Relaxed structures: Fm-3m Na2O(110) on Fm-3m PbS(100)

5 cells of Na2O(110) on 6 of PbS(100), with [1-11] along [01-3]; the film is strained by +3.3% and −2.6% in the plane and +0.6% along its normal. The learned potential PET-MAD placed the film on the substrate, for up to three pairs of terminations. DFT then relaxed up to 6 Å on each side of the interface, with the rest of the substrate held and the rest of the film rigid, and the same atoms of each slab alone.

The interface (100 Na, 50 O, 48 Pb and 48 S atoms), relaxed in r2SCAN+rVV10:
246
Lattice="4.2033 8.4066 0 -8.4066 8.4066 0 0 0 56" pbc="T T F"
Pb -2.097 2.104 7.543
Pb -6.301 6.307 7.543
Pb -2.097 6.307 7.543
Pb 2.106 6.307 7.543
Pb -6.3 10.511 7.543
Pb -2.097 10.511 7.543
S -4.197 4.211 7.589
S 0.006 4.211 7.589
S -8.401 8.414 7.589
S -4.197 8.414 7.589
S 0.006 8.414 7.589
S -4.197 12.618 7.589
S -2.096 2.099 10.32
S -6.3 6.302 10.32
S -2.096 6.302 10.32
S 2.107 6.302 10.32
S -6.3 10.505 10.32
S -2.096 10.505 10.32
Pb -4.201 4.201 10.364
Pb 0.003 4.201 10.364
Pb -8.404 8.404 10.364
Pb -4.201 8.404 10.364
Pb 0.003 8.404 10.364
Pb -4.201 12.607 10.364
S 0 0 13.473
Pb -2.102 2.102 13.473
S -4.203 4.203 13.473
S 0 4.203 13.473
Pb -6.305 6.305 13.473
Pb -2.102 6.305 13.473
Pb 2.102 6.305 13.473
S -4.203 8.407 13.473
S 0 8.407 13.473
Pb -6.305 10.508 13.473
Pb -2.102 10.508 13.473
S -4.203 12.61 13.473
Pb 0 0 16.445
S -2.102 2.102 16.445
Pb -4.203 4.203 16.445
Pb 0 4.203 16.445
S -6.305 6.305 16.445
S -2.102 6.305 16.445
S 2.102 6.305 16.445
Pb -4.203 8.407 16.445
Pb 0 8.407 16.445
S -6.305 10.508 16.445
S -2.102 10.508 16.445
Pb -4.203 12.61 16.445
S 0 0 19.417
Pb -2.102 2.102 19.417
S -4.203 4.203 19.417
S 0 4.203 19.417
Pb -6.305 6.305 19.417
Pb -2.102 6.305 19.417
Pb 2.102 6.305 19.417
S -4.203 8.407 19.417
S 0 8.407 19.417
Pb -6.305 10.508 19.417
Pb -2.102 10.508 19.417
S -4.203 12.61 19.417
Pb 0 0 22.389
S -2.102 2.102 22.389
Pb -4.203 4.203 22.389
Pb 0 4.203 22.389
S -6.305 6.305 22.389
S -2.102 6.305 22.389
S 2.102 6.305 22.389
Pb -4.203 8.407 22.389
Pb 0 8.407 22.389
S -6.305 10.508 22.389
S -2.102 10.508 22.389
Pb -4.203 12.61 22.389
S -4.214 4.271 25.239
S -4.174 8.391 25.235
S -0.029 0.053 25.313
S 0.047 4.152 25.294
Pb -2.261 6.339 25.344
Pb 2.1 6.298 25.286
S 0.024 8.397 25.293
Pb -6.426 10.49 25.275
Pb -2.011 2.131 25.357
Pb -6.213 6.329 25.362
Pb -2.042 10.535 25.361
S -4.153 12.592 25.358
Pb -0.341 8.39 28.006
S 2.414 6.132 28.118
Pb -4.045 12.404 28.066
S -1.647 10.67 28.204
S -2.013 14.214 28.531
Pb -3.644 4.245 28.594
S -2.874 7.119 28.605
Pb -5.204 8.503 28.612
Pb 0.071 5.036 28.802
Pb 3.938 8.173 28.776
S 1.922 9.915 28.89
S -6.902 11.349 29.434
Na -1.124 3.101 30.797
Na 2.571 5.289 30.832
Na 1.364 7.835 30.803
O -5.409 8.722 30.834
O -3.377 4.075 30.901
O 0.181 5.802 30.925
Na -3.059 8.677 30.915
Na -0.243 10.348 30.857
Na -1.539 12.686 30.932
Na -2.132 6.03 30.987
Na -6.696 6.838 30.998
O 3.696 7.52 31.017
Na -4.598 10.957 31.004
Na -7.617 9.468 31.191
O -2.421 10.736 31.45
Na 0.75 4.436 32.708
O -0.257 2.333 32.916
Na -2.657 2.775 32.916
Na -3.902 5.291 32.872
Na -0.41 7.001 32.878
O -2.705 7.331 32.931
Na -4.962 7.81 32.878
Na 2.892 8.695 32.898
O 0.615 9.07 32.871
O -5.309 12.505 32.924
O -1.956 14.146 32.95
Na -4.258 14.582 32.952
Na -1.693 9.488 33.094
Na -6.332 10.516 33.13
Na -3.026 12.056 33.085
Na -0.859 3.622 34.836
Na 2.445 5.292 34.843
O 0.172 5.72 34.846
Na -2.128 6.122 34.843
Na 0.344 1.086 34.895
O -3.193 4.026 34.851
Na -6.745 6.993 34.858
O 3.53 7.412 34.876
Na 1.222 7.824 34.862
Na -3.393 8.637 34.895
O -5.706 9.111 34.855
Na -0.022 10.342 34.912
Na -1.286 12.874 34.897
O -2.339 10.761 34.996
Na -4.617 11.2 34.955
O -0.246 2.359 36.833
Na -2.559 2.785 36.833
Na 0.803 4.467 36.833
Na -3.815 5.298 36.833
Na -0.452 6.979 36.833
O -2.768 7.403 36.833
Na -5.081 7.829 36.833
Na 2.911 8.66 36.833
O 0.595 9.085 36.833
Na -1.719 9.511 36.833
Na -6.337 10.342 36.833
Na -2.974 12.023 36.833
O -5.29 12.447 36.833
O -1.927 14.129 36.833
Na -4.241 14.555 36.833
Na 0.383 1.104 38.776
Na -0.872 3.616 38.776
O -3.188 4.041 38.775
Na 2.49 5.298 38.776
O 0.175 5.722 38.775
Na -2.139 6.148 38.776
Na -6.757 6.979 38.776
O 3.537 7.403 38.775
Na 1.224 7.829 38.776
Na -3.394 8.66 38.776
O -5.71 9.085 38.775
Na -0.032 10.342 38.776
O -2.347 10.766 38.775
Na -4.661 11.192 38.776
Na -1.298 12.873 38.776
O -0.246 2.359 40.718
Na -2.559 2.785 40.719
Na 0.803 4.467 40.719
Na -3.815 5.298 40.719
Na -0.452 6.979 40.719
O -2.768 7.403 40.718
Na -5.081 7.829 40.719
Na 2.911 8.66 40.719
O 0.595 9.085 40.718
Na -1.719 9.511 40.719
Na -6.337 10.342 40.719
Na -2.974 12.023 40.719
O -5.29 12.447 40.718
O -1.927 14.129 40.718
Na -4.241 14.555 40.719
Na 0.383 1.104 42.662
Na -0.872 3.616 42.662
O -3.188 4.041 42.661
Na 2.49 5.298 42.662
O 0.175 5.722 42.661
Na -2.139 6.148 42.662
Na -6.757 6.979 42.662
O 3.537 7.403 42.661
Na 1.224 7.829 42.662
Na -3.394 8.66 42.662
O -5.71 9.085 42.661
Na -0.032 10.342 42.662
O -2.347 10.766 42.661
Na -4.661 11.192 42.662
Na -1.298 12.873 42.662
O -0.243 2.359 44.57
Na -2.557 2.781 44.591
Na 0.806 4.463 44.591
Na -3.814 5.299 44.592
Na -0.452 6.98 44.592
O -2.765 7.403 44.57
Na -5.079 7.825 44.591
Na 2.911 8.662 44.592
O 0.597 9.085 44.57
Na -1.716 9.507 44.591
Na -6.336 10.343 44.592
Na -2.974 12.024 44.592
O -5.287 12.447 44.57
O -1.925 14.128 44.57
Na -4.238 14.551 44.591
Na 0.387 1.101 46.516
Na -0.872 3.618 46.518
Na 2.49 5.299 46.518
Na -2.135 6.145 46.516
Na -6.757 6.981 46.518
Na 1.228 7.826 46.516
Na -3.394 8.662 46.518
Na -0.032 10.343 46.518
Na -4.657 11.189 46.516
Na -1.294 12.87 46.516
O -3.185 4.039 46.606
O 0.178 5.721 46.606
O 3.54 7.402 46.606
O -5.707 9.083 46.606
O -2.344 10.765 46.606
O -0.241 2.358 48.325
O -2.763 7.402 48.325
O 0.599 9.083 48.325
O -5.285 12.446 48.325
O -1.923 14.127 48.325
Na -2.502 2.673 48.505
Na 0.861 4.354 48.505
Na -3.86 5.402 48.51
Na -0.497 7.083 48.51
Na -5.024 7.717 48.505
Na 2.865 8.764 48.51
Na -1.661 9.398 48.505
Na -6.382 10.445 48.51
Na -3.019 12.127 48.51
Na -4.183 14.442 48.505

The strained slab of Fm-3m Na2O(110) alone (100 Na and 50 O atoms), relaxed in r2SCAN+rVV10:
150
Lattice="4.2033 8.4066 0 -8.4066 8.4066 0 0 0 30.72" pbc="T T F"
Na 0.443 1 6.601
Na -0.915 3.728 6.598
Na 2.447 5.41 6.598
Na -2.079 6.044 6.601
Na -6.8 7.091 6.598
Na 1.283 7.726 6.601
Na -3.437 8.773 6.598
Na -0.075 10.454 6.598
Na -4.601 11.088 6.601
Na -1.239 12.77 6.601
O -3.181 4.047 6.781
O 0.181 5.729 6.781
O 3.544 7.41 6.781
O -5.703 9.091 6.781
O -2.341 10.773 6.781
O -0.24 2.366 8.498
O -2.762 7.41 8.498
O 0.601 9.092 8.498
O -5.284 12.454 8.498
O -1.921 14.136 8.498
Na -2.554 2.792 8.589
Na 0.809 4.474 8.589
Na -3.81 5.304 8.588
Na -0.447 6.986 8.588
Na -5.075 7.837 8.589
Na 2.916 8.667 8.588
Na -1.713 9.518 8.589
Na -6.332 10.348 8.588
Na -2.969 12.03 8.588
Na -4.235 14.562 8.589
Na 0.388 1.109 10.514
Na -0.87 3.627 10.514
O -3.183 4.049 10.534
Na 2.493 5.308 10.514
O 0.18 5.73 10.534
Na -2.134 6.153 10.514
Na -6.754 6.989 10.514
O 3.542 7.412 10.534
Na 1.228 7.834 10.514
Na -3.392 8.671 10.514
O -5.705 9.093 10.534
Na -0.029 10.352 10.514
O -2.342 10.774 10.534
Na -4.656 11.197 10.514
Na -1.293 12.878 10.514
O -0.243 2.368 12.444
Na -2.557 2.794 12.445
Na 0.806 4.475 12.445
Na -3.812 5.306 12.445
Na -0.449 6.987 12.445
O -2.765 7.412 12.444
Na -5.079 7.838 12.445
Na 2.913 8.669 12.445
O 0.598 9.093 12.444
Na -1.716 9.519 12.445
Na -6.334 10.35 12.445
Na -2.971 12.031 12.445
O -5.287 12.456 12.444
O -1.924 14.137 12.444
Na -4.238 14.563 12.445
Na 0.386 1.112 14.388
Na -0.87 3.625 14.388
O -3.185 4.049 14.387
Na 2.493 5.306 14.388
O 0.177 5.73 14.387
Na -2.136 6.156 14.388
Na -6.754 6.987 14.388
O 3.54 7.412 14.387
Na 1.226 7.838 14.388
Na -3.392 8.669 14.388
O -5.707 9.093 14.387
Na -0.029 10.35 14.388
O -2.345 10.774 14.387
Na -4.658 11.2 14.388
Na -1.296 12.882 14.388
O -0.243 2.368 16.33
Na -2.557 2.794 16.331
Na 0.806 4.475 16.331
Na -3.812 5.306 16.331
Na -0.449 6.987 16.331
O -2.765 7.412 16.33
Na -5.079 7.838 16.331
Na 2.913 8.669 16.331
O 0.598 9.093 16.33
Na -1.716 9.519 16.331
Na -6.334 10.35 16.331
Na -2.971 12.031 16.331
O -5.287 12.456 16.33
O -1.924 14.137 16.33
Na -4.238 14.563 16.331
Na 0.386 1.112 18.273
Na -0.87 3.625 18.274
O -3.185 4.049 18.273
Na 2.493 5.306 18.274
O 0.177 5.73 18.273
Na -2.136 6.156 18.273
Na -6.754 6.987 18.274
O 3.54 7.412 18.273
Na 1.226 7.838 18.273
Na -3.392 8.669 18.274
O -5.707 9.093 18.273
Na -0.029 10.35 18.274
O -2.345 10.774 18.273
Na -4.658 11.2 18.273
Na -1.296 12.882 18.273
O -0.241 2.368 20.182
Na -2.554 2.79 20.203
Na 0.809 4.471 20.203
Na -3.812 5.307 20.204
Na -0.449 6.989 20.204
O -2.763 7.412 20.182
Na -5.076 7.834 20.203
Na 2.914 8.67 20.204
O 0.6 9.093 20.182
Na -1.714 9.515 20.203
Na -6.334 10.351 20.204
Na -2.971 12.033 20.204
O -5.285 12.456 20.182
O -1.922 14.137 20.182
Na -4.236 14.559 20.203
Na 0.39 1.109 22.127
Na -0.87 3.626 22.129
Na 2.493 5.308 22.129
Na -2.132 6.153 22.127
Na -6.755 6.989 22.129
Na 1.23 7.835 22.127
Na -3.392 8.67 22.129
Na -0.029 10.352 22.129
Na -4.654 11.197 22.127
Na -1.292 12.879 22.127
O -3.182 4.048 22.218
O 0.18 5.729 22.218
O 3.543 7.41 22.218
O -5.704 9.092 22.218
O -2.342 10.773 22.218
O -0.239 2.366 23.936
O -2.761 7.41 23.936
O 0.602 9.092 23.936
O -5.283 12.454 23.936
O -1.92 14.135 23.936
Na -2.499 2.682 24.116
Na 0.864 4.363 24.116
Na -3.857 5.41 24.122
Na -0.495 7.091 24.122
Na -5.021 7.725 24.116
Na 2.868 8.773 24.122
Na -1.658 9.407 24.116
Na -6.379 10.454 24.122
Na -3.017 12.135 24.122
Na -4.18 14.451 24.116
